Relaxed structures: P63/mmc Dy(10-10) on Fm-3m BaTe(100)

6 cells of Dy(10-10) on 5 of BaTe(100), with [0001] along [01-3]; the film is strained by +2.2% and −0.2% in the plane and −0.7% along its normal. The learned potential PET-MAD placed the film on the substrate, for up to three pairs of terminations. DFT then relaxed up to 6 Å on each side of the interface, with the rest of the substrate held and the rest of the film rigid, and the same atoms of each slab alone.

The interface (Ba30Dy48Te30), relaxed in r2SCAN+rVV10:
108
Lattice="4.9642 9.9285 0 -9.9285 4.9642 0 0 0 44.8" pbc="T T F"
Te -9.924 4.969 7.04
Te -4.959 4.969 7.04
Te 0.005 4.969 7.04
Te -4.959 9.933 7.04
Te 0.005 9.933 7.04
Ba -2.476 2.485 7.119
Ba -7.44 7.449 7.119
Ba -2.476 7.449 7.119
Ba 2.488 7.449 7.119
Ba -2.476 12.414 7.119
Te -2.478 2.489 10.541
Ba -9.922 4.97 10.52
Ba -4.958 4.97 10.52
Ba 0.006 4.97 10.52
Te -7.443 7.453 10.541
Te -2.478 7.453 10.541
Te 2.486 7.453 10.541
Ba -4.958 9.934 10.52
Ba 0.007 9.934 10.52
Te -2.478 12.417 10.541
Te 0 0 14.042
Ba -2.482 2.482 14.042
Te -4.964 4.964 14.042
Te 0 4.964 14.042
Ba -7.446 7.446 14.042
Ba -2.482 7.446 14.042
Ba 2.482 7.446 14.042
Te -4.964 9.928 14.042
Te 0 9.928 14.042
Ba -2.482 12.411 14.042
Ba 0 0 17.552
Te -2.482 2.482 17.552
Ba -4.964 4.964 17.552
Ba 0 4.964 17.552
Te -7.446 7.446 17.552
Te -2.482 7.446 17.552
Te 2.482 7.446 17.552
Ba -4.964 9.928 17.552
Ba 0 9.928 17.552
Te -2.482 12.411 17.552
Ba -2.537 7.441 21.019
Ba 2.48 7.441 20.999
Ba -2.432 12.406 21.019
Ba -2.521 2.442 21.127
Te -9.916 4.966 21.08
Te -4.967 4.959 21.119
Te -0.017 4.953 21.079
Ba -7.412 7.476 21.128
Te 0.012 9.866 21.051
Te -4.981 9.981 21.051
Ba -0.344 4.847 24.472
Ba -9.591 5.063 24.473
Te -2.717 7.465 24.478
Ba -0.069 9.625 24.503
Ba -4.903 10.211 24.504
Te -2.256 12.37 24.478
Ba -4.968 4.953 24.708
Te -7.411 7.798 24.946
Te -2.526 2.11 24.951
Te 2.476 7.433 25.556
Dy 1.498 4.877 27.366
Dy -2.155 6.716 27.419
Dy 3.454 9.988 27.367
Dy -2.824 13.115 27.419
Dy -5.41 8.12 27.509
Dy 0.431 11.711 27.509
Dy -1.647 3.385 28.216
Dy -8.295 6.516 28.219
Dy 0.729 8.301 28.334
Dy -5.707 11.528 28.336
Dy -2.489 9.915 28.37
Dy -4.971 4.95 28.597
Dy -0.41 5.75 30.337
Dy -7.055 9.024 30.331
Dy 2.076 10.805 30.331
Dy -4.568 14.079 30.338
Dy -3.678 7.5 30.429
Dy -1.301 12.329 30.429
Dy 2.475 7.433 31.247
Dy -0.008 2.469 31.3
Dy -3.303 4.125 31.367
Dy -6.64 5.777 31.368
Dy -0.781 9.062 31.388
Dy -4.198 10.767 31.389
Dy 1.236 4.949 33.495
Dy -2.074 6.604 33.495
Dy -5.383 8.259 33.495
Dy 3.718 9.914 33.495
Dy 0.408 11.568 33.495
Dy -2.901 13.223 33.495
Dy -1.663 3.297 34.535
Dy -4.973 4.952 34.535
Dy -8.282 6.606 34.535
Dy 0.819 8.261 34.535
Dy -2.491 9.916 34.535
Dy -5.8 11.571 34.535
Dy -0.422 5.782 36.526
Dy -3.732 7.437 36.526
Dy -7.041 9.091 36.526
Dy 2.06 10.746 36.526
Dy -1.249 12.401 36.526
Dy -4.559 14.056 36.526
Dy -0.006 2.478 37.587
Dy -3.315 4.133 37.587
Dy -6.625 5.787 37.587
Dy 2.477 7.442 37.587
Dy -0.833 9.097 37.587
Dy -4.142 10.751 37.587

The strained slab of P63/mmc Dy(10-10) alone (Dy48), relaxed in r2SCAN+rVV10:
48
Lattice="4.9642 9.9285 0 -9.9285 4.9642 0 0 0 24" pbc="T T F"
Dy 1.233 4.957 6.931
Dy -2.077 6.612 6.93
Dy -5.385 8.27 6.931
Dy 3.715 9.922 6.931
Dy 0.406 11.577 6.931
Dy -2.905 13.229 6.931
Dy -1.663 3.303 8
Dy -4.973 4.958 7.999
Dy -8.282 6.612 7.999
Dy 0.819 8.267 7.999
Dy -2.49 9.922 8.001
Dy -5.8 11.577 8.001
Dy -0.422 5.785 9.882
Dy -3.731 7.439 9.882
Dy -7.041 9.094 9.882
Dy 2.06 10.749 9.882
Dy -1.249 12.404 9.882
Dy -4.559 14.059 9.882
Dy -0.009 2.476 10.949
Dy -3.318 4.13 10.949
Dy -6.628 5.785 10.949
Dy 2.473 7.44 10.95
Dy -0.836 9.095 10.95
Dy -4.146 10.749 10.949
Dy 1.235 4.955 13.087
Dy -2.074 6.61 13.087
Dy -5.384 8.265 13.087
Dy 3.718 9.92 13.087
Dy 0.408 11.574 13.087
Dy -2.901 13.229 13.087
Dy -1.664 3.303 14.127
Dy -4.973 4.958 14.127
Dy -8.283 6.612 14.127
Dy 0.818 8.267 14.127
Dy -2.491 9.922 14.127
Dy -5.801 11.577 14.127
Dy -0.422 5.788 16.118
Dy -3.732 7.443 16.118
Dy -7.041 9.098 16.118
Dy 2.06 10.752 16.118
Dy -1.25 12.407 16.118
Dy -4.559 14.062 16.118
Dy -0.006 2.484 17.179
Dy -3.315 4.139 17.179
Dy -6.625 5.793 17.179
Dy 2.476 7.448 17.179
Dy -0.833 9.103 17.179
Dy -4.143 10.758 17.179
